Relaxed structures from a DFT study of Cl on O's site in amorphous In-Ga-Zn oxide (In:Ga:Zn = 1:4:1)

They can include metastable forms and reference structures, such as a clean host or a free molecule. Learned potentials proposed many of the starting structures, and made any amorphous part.

A periodic cell (ClGa48In12O101Zn12, charge +1), relaxed in r2SCAN:
174
Lattice="12.821 0 0 0 12.821 0 0 0 12.821" pbc="T T T"
O 6.067 4.953 0.171
O 11.906 11.305 0.234
Ga 4.439 1.281 0.312
O 10.84 1.536 0.264
O 10.45 8.793 0.446
O 0.325 7.811 0.48
In 3.65 11.184 0.487
Ga 12.658 1.58 0.637
O 6.222 1.856 0.583
O 8.765 3.789 0.551
O 1.381 4.87 0.595
O 10.711 6.115 0.807
In 4.572 6.359 0.767
O 2.815 7.413 0.84
Zn 7.609 7.272 0.857
Ga 6.939 3.534 0.98
O 7.622 9.26 1.14
O 3.373 2.759 1.278
O 1.731 10.386 1.3
Ga 7.367 0.474 1.409
Ga 11.619 7.646 1.507
O 0.69 0.245 1.561
O 3.782 0.147 1.694
Ga 9.548 5.028 1.734
Ga 9.312 9.485 1.686
Ga 1.481 8.618 1.817
Ga 0.12 11.263 1.841
O 5.936 7.488 1.926
Zn 10.08 2.145 2.017
O 12.799 2.868 2.066
O 4.543 10.152 2.125
Ga 0.531 4.663 2.233
Cl 9.627 11.59 2.208
Ga 6.173 9.333 2.317
Zn 2.276 1.083 2.448
O 8.29 1.702 2.403
O 8.329 6.22 2.438
O 12.388 9.197 2.432
O 6.481 12.395 2.714
O 6.648 3.825 2.787
O 4.266 5.501 2.822
O 12.472 6.247 2.763
O 10.376 3.909 2.892
Zn 3.5 3.701 3.025
Zn 6.289 5.698 3.054
O 9.972 8.596 3.181
O 10.979 1.032 3.332
Zn 4.985 0.647 3.473
O 1.722 4.454 3.596
O 1.783 8.017 3.585
Ga 12.504 1.941 3.671
O 12.324 11.433 3.658
Ga 7.558 2.571 3.848
O 6.909 9.972 3.944
Ga 3.903 10.38 3.861
O 3.624 1.964 3.987
Ga 11.387 9.697 3.996
O 1.204 1.037 4.189
In 3.345 6.798 4.179
In 8.771 7.134 4.281
O 2.179 10.886 4.265
Ga 7.058 11.838 4.432
Ga 12.203 6.732 4.504
O 4.385 8.66 4.47
Ga 10.481 12.473 4.482
O 6.381 1.516 4.735
Ga 10.355 4.143 4.745
O 6.627 6.608 4.71
O 4.804 11.791 4.724
O 10.486 6.056 4.757
O 8.675 12.673 4.91
O 12.084 3.127 5.05
Ga 0.823 12.165 4.987
O 8.642 3.427 5.055
O 12.172 8.437 5.16
In 1.305 9.296 5.292
Zn 1.093 4.296 5.407
O 10.503 10.643 5.399
In 6.254 8.692 5.523
Ga 2.829 1.557 5.617
O 11.719 0.285 5.81
O 8.324 8.383 5.825
O 2.702 5.768 5.894
O 0.074 5.982 6.145
Zn 5.781 2.428 6.317
Ga 6.186 5.768 6.331
O 0.377 10.905 6.344
O 1.994 0.08 6.406
O 5.115 4.281 6.377
O 2.262 3.119 6.48
Ga 11.541 2.037 6.633
O 6.729 11.945 6.566
Ga 4.834 12.024 6.587
O 4.385 1.069 6.734
O 10.488 4.269 6.669
O 2.472 8.328 6.703
O 7.823 5.3 6.907
O 5.126 9.948 6.93
In 8.344 0.41 6.996
O 5.397 7.284 7.033
In 9.813 9.02 7.037
Ga 11.438 11.51 7.012
O 9.787 1.876 7.084
Ga 8.766 3.5 7.059
Ga 3.468 4.467 7.197
Ga 11.331 5.757 7.265
Ga 1.562 6.78 7.264
O 7.272 2.323 7.623
Ga 4.101 8.486 7.561
O 10.043 6.977 7.82
O 9.739 11.915 7.819
O 12.627 2.612 7.94
Ga 1.325 12.364 8.03
O 11.35 9.904 8.111
O 12.351 12.592 8.323
Zn 1.683 2.578 8.417
O 2.577 5.682 8.395
O 0.438 7.795 8.42
O 8.312 9.64 8.404
Ga 8.601 5.926 8.454
In 6.423 10.714 8.515
O 4.538 11.879 8.61
Zn 4.256 1.105 8.743
O 3.65 3.283 8.764
O 12.153 5.292 8.809
Ga 0.156 9.538 8.887
O 1.595 10.723 8.861
O 8.768 4.137 8.971
O 2.258 0.772 9.207
O 3.856 8.798 9.33
Ga 7.263 2.994 9.458
Ga 9.248 11.242 9.502
O 7.572 12.136 9.53
Ga 12.064 3.63 9.563
O 7.634 6.87 9.684
Ga 11.553 0.492 9.8
O 5.66 1.814 9.9
Zn 12.484 6.811 9.937
Ga 8.058 8.628 9.986
In 3.308 10.826 10.044
O 11.039 2.196 10.071
O 1.066 3.565 10.056
Ga 2.132 5.053 10.074
O 6.136 4.375 10.202
O 6.432 9.455 10.261
Ga 4.543 3.313 10.436
O 10.336 12.23 10.628
Ga 4.934 8.573 10.846
O 9.351 9.73 10.754
O 12.539 9.841 10.76
O 8.06 2.106 10.862
O 1.334 6.481 10.889
O 10.969 7.423 10.897
O 0.095 0.224 11.013
Ga 1.87 0.946 11.089
In 6.828 0.39 11.194
O 10.859 4.54 11.194
Ga 6.72 5.79 11.264
O 3.39 4.566 11.412
Ga 10.944 9.161 11.517
O 3.512 1.973 11.567
In 9.786 2.839 11.642
O 5.372 7.042 11.675
Ga 0.345 11.349 11.7
O 2.213 11.892 11.653
Ga 10.149 6.081 11.84
O 3.944 9.808 11.755
O 8.309 6.405 12.123
O 5.077 12.543 12.199
O 1.11 2.181 12.322
Ga 2.431 3.438 12.648
Zn 10.185 12.453 12.563
Ga 1.487 6.573 12.672
O 8.218 12.691 12.743

A periodic cell (ClGa48In12O101Zn12, charge +1), relaxed in HSE06:
174
Lattice="12.821 0 0 0 12.821 0 0 0 12.821" pbc="T T T"
O 6.053 4.971 0.17
O 11.951 11.318 0.239
Ga 4.442 1.279 0.321
O 10.844 1.549 0.266
O 10.47 8.788 0.434
O 0.346 7.785 0.466
In 3.673 11.186 0.488
Ga 12.661 1.607 0.635
O 6.216 1.886 0.596
O 8.76 3.79 0.556
O 1.38 4.852 0.606
O 10.705 6.109 0.808
In 4.582 6.373 0.776
Zn 7.636 7.262 0.848
O 2.823 7.389 0.834
Ga 6.933 3.563 0.97
O 7.653 9.246 1.127
O 3.367 2.759 1.283
O 1.771 10.378 1.32
Ga 7.377 0.519 1.393
O 0.718 0.285 1.542
Ga 11.638 7.623 1.484
O 3.779 0.146 1.693
Ga 9.542 5.026 1.739
Ga 9.34 9.481 1.677
Ga 1.469 8.614 1.813
Ga 0.194 11.309 1.81
O 5.954 7.481 1.909
Zn 10.082 2.142 2.03
O 12.755 2.865 2.082
O 4.585 10.161 2.122
Ga 0.526 4.646 2.241
Cl 9.664 11.583 2.197
Ga 6.197 9.313 2.285
O 8.294 1.706 2.432
O 8.35 6.241 2.442
O 12.395 9.126 2.415
Zn 2.288 1.112 2.451
O 6.472 12.415 2.652
O 6.666 3.863 2.772
O 4.269 5.525 2.847
O 12.478 6.228 2.775
O 10.35 3.909 2.904
Zn 3.495 3.717 3.028
Zn 6.297 5.728 3.069
O 9.975 8.626 3.188
O 10.965 0.981 3.332
Zn 4.999 0.678 3.475
O 1.71 4.415 3.596
O 1.827 8.05 3.58
O 12.48 11.371 3.616
Ga 12.477 1.915 3.684
Ga 7.546 2.611 3.844
O 6.93 9.936 3.912
Ga 3.985 10.375 3.871
O 3.6 1.957 3.991
Ga 11.429 9.722 3.961
O 1.187 1.036 4.186
In 3.358 6.823 4.194
In 8.792 7.172 4.269
Ga 7.032 11.794 4.315
O 2.311 10.91 4.365
Ga 12.19 6.752 4.502
O 4.433 8.653 4.471
Ga 10.385 12.499 4.521
O 6.343 1.584 4.713
O 6.667 6.622 4.728
O 4.971 11.77 4.732
Ga 10.338 4.156 4.75
O 10.478 6.071 4.761
O 8.57 12.64 4.932
O 12.05 3.115 5.046
Ga 0.863 12.156 4.965
O 8.626 3.447 5.06
O 12.205 8.46 5.135
In 1.329 9.319 5.276
O 10.529 10.713 5.317
Zn 1.085 4.307 5.404
In 6.278 8.698 5.541
Ga 2.818 1.566 5.626
O 11.656 0.301 5.809
O 8.349 8.425 5.807
O 2.69 5.784 5.882
O 0.058 5.99 6.144
Zn 5.766 2.432 6.332
Ga 6.181 5.778 6.334
O 0.383 10.922 6.32
O 1.957 0.117 6.413
O 5.1 4.3 6.381
O 2.254 3.13 6.481
Ga 11.508 2.041 6.63
Ga 4.876 12.024 6.61
O 4.371 1.049 6.732
O 10.468 4.271 6.667
O 2.47 8.336 6.697
O 6.72 11.972 6.785
O 7.796 5.294 6.938
O 5.134 9.956 6.932
In 8.33 0.404 7.025
O 5.395 7.298 7.022
Ga 11.43 11.514 6.978
O 9.749 1.877 7.065
Ga 8.743 3.504 7.06
In 9.782 8.99 7.093
Ga 3.455 4.474 7.196
Ga 11.321 5.747 7.267
Ga 1.556 6.791 7.254
O 7.256 2.335 7.634
Ga 4.101 8.503 7.551
O 10.025 6.959 7.823
O 9.728 11.899 7.828
O 12.596 2.598 7.938
O 11.357 9.886 8.04
Ga 1.306 12.365 8.024
O 12.333 12.575 8.313
Zn 1.662 2.572 8.407
O 2.556 5.677 8.381
O 0.438 7.791 8.425
O 8.284 9.63 8.415
Ga 8.589 5.912 8.472
In 6.409 10.738 8.569
O 4.502 11.855 8.645
Zn 4.241 1.078 8.753
O 3.638 3.292 8.764
O 12.117 5.279 8.815
Ga 0.14 9.532 8.866
O 1.569 10.722 8.854
O 8.759 4.13 8.975
O 2.239 0.774 9.202
O 3.848 8.794 9.323
Ga 7.252 2.996 9.463
Ga 9.245 11.241 9.523
Ga 12.049 3.613 9.557
O 7.58 12.104 9.622
O 7.627 6.868 9.691
Ga 11.549 0.486 9.788
O 5.648 1.806 9.904
Zn 12.503 6.786 9.942
O 1.049 3.562 10.033
Ga 8.034 8.626 9.988
In 3.273 10.802 10.038
O 11.023 2.182 10.071
Ga 2.135 5.029 10.059
O 6.127 4.367 10.213
O 6.415 9.444 10.271
Ga 4.535 3.3 10.427
O 10.36 12.209 10.634
O 9.359 9.701 10.731
O 12.515 9.838 10.735
Ga 4.914 8.571 10.845
O 8.046 2.117 10.871
O 1.347 6.448 10.892
O 10.977 7.391 10.9
O 0.1 0.221 10.987
Ga 1.869 0.936 11.087
In 6.832 0.4 11.214
O 10.845 4.516 11.204
Ga 6.703 5.793 11.26
O 3.378 4.534 11.4
Ga 10.94 9.127 11.499
O 3.508 1.95 11.577
In 9.776 2.827 11.643
O 2.202 11.88 11.64
O 5.358 7.044 11.672
O 3.941 9.821 11.748
Ga 0.331 11.349 11.664
Ga 10.146 6.059 11.841
O 8.308 6.379 12.112
O 5.105 12.551 12.231
O 1.102 2.188 12.304
Ga 2.43 3.425 12.647
Zn 10.203 12.465 12.565
Ga 1.504 6.545 12.671
O 8.239 12.73 12.749

A periodic cell (ClGa48In12O101Zn12, charge -1), relaxed in r2SCAN:
174
Lattice="12.821 0 0 0 12.821 0 0 0 12.821" pbc="T T T"
O 10.824 1.504 0.239
O 6.017 4.993 0.176
Ga 4.405 1.309 0.302
O 10.31 8.827 0.347
O 11.988 11.377 0.269
Ga 9.065 10.33 0.395
O 8.732 3.789 0.534
In 3.643 11.201 0.479
Ga 12.645 1.559 0.644
O 6.158 1.923 0.632
O 1.343 4.867 0.588
O 0.187 7.796 0.558
O 10.677 6.148 0.794
In 4.571 6.494 0.756
O 2.739 7.438 0.792
Zn 7.79 7.463 0.869
O 7.548 9.415 0.92
Ga 6.903 3.594 0.984
O 1.754 10.405 1.246
O 3.33 2.773 1.258
Ga 7.293 0.546 1.432
O 0.713 0.285 1.621
Ga 11.39 7.801 1.567
O 3.794 0.168 1.694
Ga 9.536 5.039 1.702
Ga 1.41 8.651 1.79
O 6.003 7.578 1.886
Ga 0.14 11.277 1.887
Zn 10.059 2.142 1.984
O 12.762 2.877 2.054
O 4.543 10.17 2.107
Ga 6.23 9.447 2.225
Ga 0.536 4.656 2.254
O 8.28 1.707 2.428
O 8.318 6.243 2.402
O 12.43 9.389 2.395
Zn 2.302 1.137 2.453
Cl 9.56 10.984 2.714
O 6.491 12.388 2.735
O 6.656 3.879 2.8
O 4.278 5.56 2.773
O 12.465 6.163 2.793
O 10.296 3.91 2.896
Zn 3.548 3.733 2.987
Zn 6.303 5.785 2.988
O 10.983 1.017 3.255
O 10.486 8.053 3.282
Zn 4.98 0.627 3.505
O 1.774 8.055 3.539
Ga 12.502 1.917 3.645
O 1.774 4.418 3.578
O 12.325 11.515 3.728
Ga 7.548 2.604 3.85
Ga 3.89 10.367 3.841
O 6.838 9.997 3.928
O 3.641 1.996 3.966
Ga 11.36 9.684 3.964
In 3.297 6.806 4.137
O 1.221 1.079 4.215
O 2.15 10.888 4.218
In 8.824 7.088 4.253
Ga 12.016 6.838 4.407
Ga 7.161 11.821 4.408
Ga 10.517 12.454 4.41
O 4.345 8.652 4.484
O 6.369 1.547 4.724
O 6.649 6.593 4.699
O 4.694 11.815 4.712
Ga 10.36 4.076 4.756
O 8.722 12.703 4.933
O 12.065 3.1 5.022
O 10.455 5.962 4.965
Ga 0.84 12.183 4.988
O 8.657 3.361 5.094
O 12.232 8.477 5.205
In 1.315 9.312 5.28
Zn 1.077 4.361 5.369
In 6.257 8.668 5.47
O 10.537 10.573 5.463
Ga 2.81 1.595 5.585
O 8.358 8.428 5.704
O 11.68 0.3 5.801
O 2.704 5.788 5.875
O 0.063 6 6.103
Zn 5.775 2.443 6.31
Ga 6.193 5.761 6.313
O 2.021 0.098 6.394
O 5.102 4.291 6.37
O 0.423 10.948 6.394
O 2.239 3.151 6.458
O 6.717 11.949 6.493
Ga 4.817 12.045 6.546
Ga 11.505 2.041 6.641
O 4.38 1.098 6.711
O 10.517 4.141 6.719
O 2.461 8.335 6.702
O 7.822 5.268 6.902
O 5.132 9.94 6.89
In 8.335 0.392 6.996
O 5.416 7.281 7.022
In 9.832 9.026 6.988
Ga 11.434 11.499 6.996
Ga 8.766 3.458 7.092
O 9.775 1.828 7.198
Ga 3.447 4.487 7.179
Ga 11.292 5.735 7.15
Ga 1.517 6.785 7.22
Ga 4.103 8.483 7.523
O 7.246 2.319 7.632
O 10.024 6.961 7.774
O 9.71 11.858 7.782
O 12.632 2.571 7.936
Ga 1.303 12.339 7.984
O 11.35 9.902 8.142
O 8.276 9.591 8.321
O 12.334 12.594 8.301
Zn 1.685 2.583 8.397
O 2.543 5.697 8.378
Ga 8.604 5.909 8.444
O 0.448 7.802 8.42
In 6.421 10.697 8.459
O 4.55 11.891 8.566
Zn 4.239 1.121 8.709
O 3.646 3.292 8.737
O 12.102 5.279 8.734
Ga 0.164 9.541 8.888
O 1.597 10.732 8.875
O 8.749 4.128 8.986
O 2.25 0.77 9.178
O 3.873 8.826 9.293
Ga 7.234 3 9.464
Ga 12.055 3.632 9.51
Ga 9.253 11.242 9.476
O 7.558 12.119 9.497
O 7.611 6.842 9.661
Ga 11.556 0.505 9.777
O 5.632 1.82 9.89
Zn 12.444 6.777 9.864
Ga 8.05 8.597 9.903
O 1.051 3.589 10.028
In 3.325 10.86 10.021
O 11.052 2.209 10.072
Ga 2.096 5.093 10.068
O 6.118 4.377 10.226
O 6.452 9.461 10.23
Ga 4.511 3.329 10.423
O 10.297 12.284 10.579
O 9.356 9.693 10.674
O 8.043 2.097 10.85
O 10.93 7.387 10.815
Ga 4.943 8.598 10.81
O 12.565 9.831 10.771
O 1.254 6.483 10.907
O 0.101 0.197 10.974
Ga 1.854 0.951 11.059
In 6.8 0.387 11.162
O 10.829 4.543 11.189
Ga 6.699 5.801 11.299
O 3.353 4.576 11.382
O 3.484 1.994 11.548
Ga 10.98 9.099 11.465
In 9.777 2.827 11.627
O 5.328 7.051 11.628
O 2.236 11.918 11.635
O 3.973 9.84 11.727
Ga 0.381 11.343 11.723
Ga 10.127 6.087 11.835
O 8.29 6.436 12.123
O 5.05 12.577 12.183
O 1.079 2.174 12.304
Zn 10.188 12.387 12.547
Ga 2.387 3.457 12.624
Ga 1.359 6.584 12.701
O 8.118 12.744 12.775

A periodic cell (ClGa48In12O101Zn12, charge -1), relaxed in HSE06:
174
Lattice="12.821 0 0 0 12.821 0 0 0 12.821" pbc="T T T"
O 5.997 5.003 0.151
Ga 4.402 1.319 0.33
O 10.829 1.506 0.26
O 10.309 8.797 0.292
O 12.038 11.381 0.265
Ga 9.064 10.306 0.363
In 3.667 11.212 0.491
Ga 12.644 1.554 0.645
O 8.728 3.788 0.552
O 1.331 4.831 0.606
O 0.214 7.765 0.552
O 6.133 1.986 0.657
In 4.565 6.466 0.743
O 10.682 6.142 0.801
O 2.748 7.396 0.775
Zn 7.818 7.415 0.847
O 7.579 9.351 0.917
Ga 6.899 3.644 0.977
O 3.324 2.776 1.266
O 1.817 10.397 1.296
Ga 7.317 0.646 1.394
Ga 11.402 7.822 1.528
O 0.726 0.295 1.617
O 3.782 0.172 1.71
Ga 9.549 5.029 1.71
Ga 1.429 8.637 1.77
O 6 7.527 1.851
Ga 0.2 11.275 1.859
Zn 10.074 2.113 2.02
O 12.702 2.84 2.078
O 4.593 10.171 2.101
Ga 6.239 9.37 2.175
Ga 0.519 4.604 2.269
O 12.436 9.363 2.329
O 8.343 6.247 2.408
Zn 2.29 1.152 2.465
O 8.287 1.727 2.482
O 6.472 12.426 2.596
Cl 9.629 10.966 2.716
O 6.659 3.929 2.787
O 4.258 5.578 2.801
O 12.52 6.136 2.817
O 10.289 3.902 2.91
Zn 3.532 3.742 2.999
Zn 6.294 5.818 3.012
O 10.957 0.917 3.282
O 10.546 8.032 3.28
Zn 5.002 0.679 3.488
O 1.864 8.125 3.522
O 1.739 4.303 3.583
Ga 12.458 1.858 3.667
O 12.519 11.425 3.711
Ga 7.528 2.665 3.851
Ga 11.441 9.708 3.935
O 6.871 9.929 3.853
Ga 4.04 10.37 3.863
O 3.614 1.98 3.979
O 1.201 1.073 4.224
In 3.342 6.859 4.161
In 8.857 7.1 4.231
Ga 7.091 11.759 4.197
Ga 11.997 6.869 4.375
O 2.383 10.951 4.398
O 4.438 8.651 4.493
Ga 10.385 12.421 4.47
O 6.326 1.626 4.698
O 6.681 6.616 4.717
O 5.031 11.785 4.705
Ga 10.353 4.078 4.765
O 8.559 12.597 4.948
O 12.009 3.051 5.029
O 10.463 5.966 4.965
Ga 0.91 12.172 4.985
O 8.643 3.386 5.099
O 12.318 8.502 5.147
In 1.377 9.353 5.258
Zn 1.079 4.403 5.367
O 10.571 10.621 5.409
In 6.322 8.695 5.518
Ga 2.783 1.619 5.599
O 8.414 8.491 5.615
O 11.569 0.285 5.817
O 2.697 5.808 5.848
O 0.051 6.012 6.118
Zn 5.749 2.444 6.329
Ga 6.179 5.782 6.315
O 1.961 0.167 6.425
O 5.081 4.318 6.382
O 0.453 10.966 6.386
O 2.219 3.173 6.469
Ga 11.464 2.035 6.643
Ga 4.879 12.041 6.578
O 4.353 1.064 6.706
O 10.496 4.145 6.719
O 2.474 8.34 6.689
O 7.795 5.284 6.91
O 5.117 9.989 6.88
O 6.687 12.031 6.883
In 8.331 0.376 7.003
O 5.423 7.32 7.012
In 9.752 9.08 7.023
Ga 11.441 11.489 6.975
Ga 8.738 3.476 7.088
Ga 11.269 5.746 7.144
O 9.725 1.824 7.185
Ga 3.429 4.496 7.183
Ga 1.511 6.802 7.205
Ga 4.112 8.526 7.511
O 7.22 2.364 7.633
O 9.993 6.98 7.747
O 9.659 11.764 7.792
O 12.575 2.534 7.962
O 11.373 9.865 8.04
Ga 1.285 12.34 7.996
O 8.057 9.448 8.187
O 12.311 12.566 8.302
Zn 1.64 2.582 8.396
O 2.519 5.696 8.361
Ga 8.597 5.922 8.436
O 0.473 7.8 8.437
In 6.388 10.743 8.568
O 4.49 11.868 8.65
Zn 4.215 1.086 8.723
O 3.615 3.303 8.742
O 12.038 5.278 8.74
Ga 0.149 9.533 8.861
O 1.57 10.73 8.88
O 8.743 4.15 8.969
O 2.225 0.78 9.183
O 3.893 8.834 9.291
Ga 7.218 3.042 9.443
Ga 12.008 3.642 9.531
Ga 9.269 11.317 9.551
O 7.601 6.825 9.672
O 7.574 12.07 9.67
Ga 11.586 0.542 9.767
Ga 7.999 8.594 9.825
O 5.611 1.823 9.884
Zn 12.467 6.757 9.864
O 1.012 3.599 10.011
In 3.28 10.826 10.038
O 11.015 2.209 10.08
Ga 2.094 5.069 10.051
O 6.088 4.387 10.21
O 6.453 9.464 10.297
Ga 4.498 3.32 10.411
O 9.407 9.641 10.465
O 10.364 12.305 10.597
O 12.529 9.835 10.733
O 8.016 2.161 10.831
O 10.944 7.344 10.819
Ga 4.934 8.602 10.827
O 0.123 0.207 10.948
O 1.263 6.447 10.914
Ga 1.868 0.939 11.069
In 6.793 0.454 11.188
O 10.816 4.5 11.217
Ga 6.688 5.811 11.27
O 3.333 4.545 11.375
Ga 10.949 9.074 11.405
O 3.482 1.975 11.564
O 5.312 7.046 11.618
O 2.222 11.899 11.637
In 9.755 2.79 11.658
O 3.965 9.847 11.739
Ga 0.351 11.349 11.676
Ga 10.136 6.056 11.841
O 8.294 6.377 12.113
O 5.083 12.602 12.238
O 1.076 2.164 12.303
Ga 2.38 3.439 12.627
Zn 10.159 12.367 12.558
O 8.182 0.159 12.74
Ga 1.362 6.537 12.706

A periodic cell (Ga48In12O102Zn12), relaxed in r2SCAN:
174
Lattice="12.821 0 0 0 12.821 0 0 0 12.821" pbc="T T T"
O 10.915 1.655 0.191
O 6.017 4.908 0.173
Ga 4.511 1.263 0.326
O 11.924 11.432 0.281
O 8.631 12.158 0.414
O 6.415 1.734 0.502
O 10.297 9.2 0.45
In 3.609 11.152 0.484
O 8.765 3.808 0.559
O 0.137 7.763 0.614
Ga 12.741 1.6 0.653
O 1.497 4.847 0.654
In 4.504 6.368 0.765
O 2.713 7.428 0.793
O 10.54 6.365 0.877
Zn 7.724 7.472 0.948
Ga 6.935 3.516 0.958
O 7.547 9.431 1.105
O 3.705 2.854 1.18
O 1.673 10.376 1.204
Ga 9.075 10.428 1.164
Ga 7.501 0.433 1.44
O 3.798 0.112 1.623
O 0.723 0.246 1.622
Ga 11.31 7.969 1.576
Ga 9.512 5.104 1.731
O 5.912 7.515 1.844
Ga 1.395 8.617 1.805
Zn 10.11 2.265 1.936
Ga 0.097 11.257 1.903
O 12.784 2.902 2.031
O 4.466 10.16 2.161
Ga 0.661 4.622 2.301
Ga 6.089 9.328 2.264
O 8.363 1.681 2.441
O 12.384 9.391 2.434
O 8.218 6.197 2.462
Zn 2.37 0.838 2.611
O 6.656 12.254 2.699
O 6.58 3.751 2.764
O 4.261 5.508 2.813
O 10.326 3.979 2.884
O 12.559 6.082 2.869
O 9.551 10.999 2.881
Zn 3.652 3.589 3.015
Zn 6.276 5.684 3.029
O 11.037 1.054 3.142
O 10.252 8.21 3.178
Ga 12.547 1.953 3.609
O 1.85 4.195 3.614
O 1.808 8.056 3.554
O 12.207 11.491 3.719
Zn 5.276 0.479 3.761
Ga 7.586 2.601 3.849
Ga 7.907 11.37 3.8
O 6.943 9.789 3.876
Ga 3.8 10.368 3.894
O 3.743 1.8 3.961
Ga 11.195 9.668 3.974
O 1.21 1.042 4.216
In 3.351 6.817 4.18
O 2.034 10.893 4.18
Ga 10.573 12.455 4.213
In 8.783 7.119 4.268
Ga 12.135 6.74 4.476
O 4.368 8.671 4.501
Ga 10.373 4.135 4.749
O 6.603 6.576 4.712
O 4.591 11.768 4.797
O 8.814 12.577 4.84
O 6.526 1.548 4.869
O 10.469 6.024 4.928
O 12.053 3.1 4.993
O 8.639 3.492 5.048
Ga 0.739 12.193 5.048
O 12.181 8.434 5.132
In 1.238 9.302 5.278
Zn 1.141 4.324 5.392
O 10.458 10.451 5.546
Ga 2.881 1.513 5.598
In 6.243 8.681 5.551
O 11.691 0.242 5.73
O 8.303 8.341 5.822
O 2.692 5.778 5.883
O 0.078 5.973 6.153
Ga 6.203 5.762 6.342
O 1.961 0.096 6.416
Zn 5.779 2.442 6.405
O 2.319 3.103 6.436
O 5.114 4.287 6.36
O 0.354 10.912 6.407
Ga 11.521 1.981 6.544
Ga 4.89 11.976 6.597
O 4.405 1.04 6.741
O 10.514 4.187 6.713
O 2.42 8.335 6.708
In 8.316 0.391 6.814
O 6.703 11.982 6.906
O 9.764 1.835 6.99
O 7.811 5.266 6.987
O 5.362 7.259 7.041
O 5.121 9.926 6.96
Ga 11.356 11.483 7.002
Ga 8.774 3.482 7.063
In 9.796 8.985 7.063
Ga 3.468 4.485 7.181
Ga 11.297 5.749 7.199
Ga 1.504 6.792 7.283
Ga 4.067 8.477 7.553
O 7.3 2.352 7.654
O 12.69 2.547 7.793
O 9.681 11.955 7.826
O 10.042 6.951 7.859
Ga 1.28 12.323 8.009
O 11.29 9.93 8.222
Zn 1.766 2.518 8.326
O 12.309 12.618 8.286
O 2.52 5.662 8.394
O 8.28 9.607 8.403
Ga 8.622 5.886 8.52
O 0.395 7.786 8.486
In 6.412 10.718 8.601
Zn 4.258 1.052 8.735
O 3.708 3.269 8.713
O 4.502 11.846 8.683
O 12.11 5.268 8.776
Ga 0.106 9.534 8.938
O 1.541 10.716 8.899
O 8.821 4.098 9.04
O 2.248 0.75 9.187
Ga 12.159 3.548 9.32
O 3.792 8.755 9.329
Ga 7.307 2.971 9.481
Ga 9.258 11.266 9.505
O 7.657 6.842 9.732
Ga 11.578 0.523 9.783
O 7.568 12.027 9.757
O 5.689 1.808 9.855
O 11.078 2.256 10.01
O 1.097 3.486 9.957
Zn 12.354 6.759 9.955
Ga 8.047 8.62 9.986
In 3.27 10.791 10.041
Ga 2.067 5.039 10.082
O 6.182 4.339 10.249
O 6.393 9.376 10.274
Ga 4.555 3.317 10.394
O 10.35 12.289 10.618
O 9.309 9.777 10.746
Ga 4.877 8.525 10.837
O 12.539 9.893 10.828
O 8.115 2.028 10.903
O 10.915 7.516 10.948
O 0.11 0.268 11.028
O 1.176 6.38 10.953
In 6.734 0.435 11.147
Ga 1.911 0.976 11.066
O 3.38 4.548 11.344
O 10.806 4.701 11.296
Ga 6.682 5.791 11.331
O 3.6 1.936 11.529
Ga 10.908 9.261 11.518
In 9.823 2.964 11.559
O 5.255 6.971 11.646
O 2.237 11.923 11.647
O 3.923 9.79 11.755
Ga 0.385 11.391 11.755
Ga 10.053 6.208 11.903
O 8.221 6.506 12.192
O 5.162 12.503 12.236
O 1.235 2.183 12.368
Zn 10.419 12.607 12.522
Ga 2.56 3.447 12.675
Ga 1.319 6.555 12.738
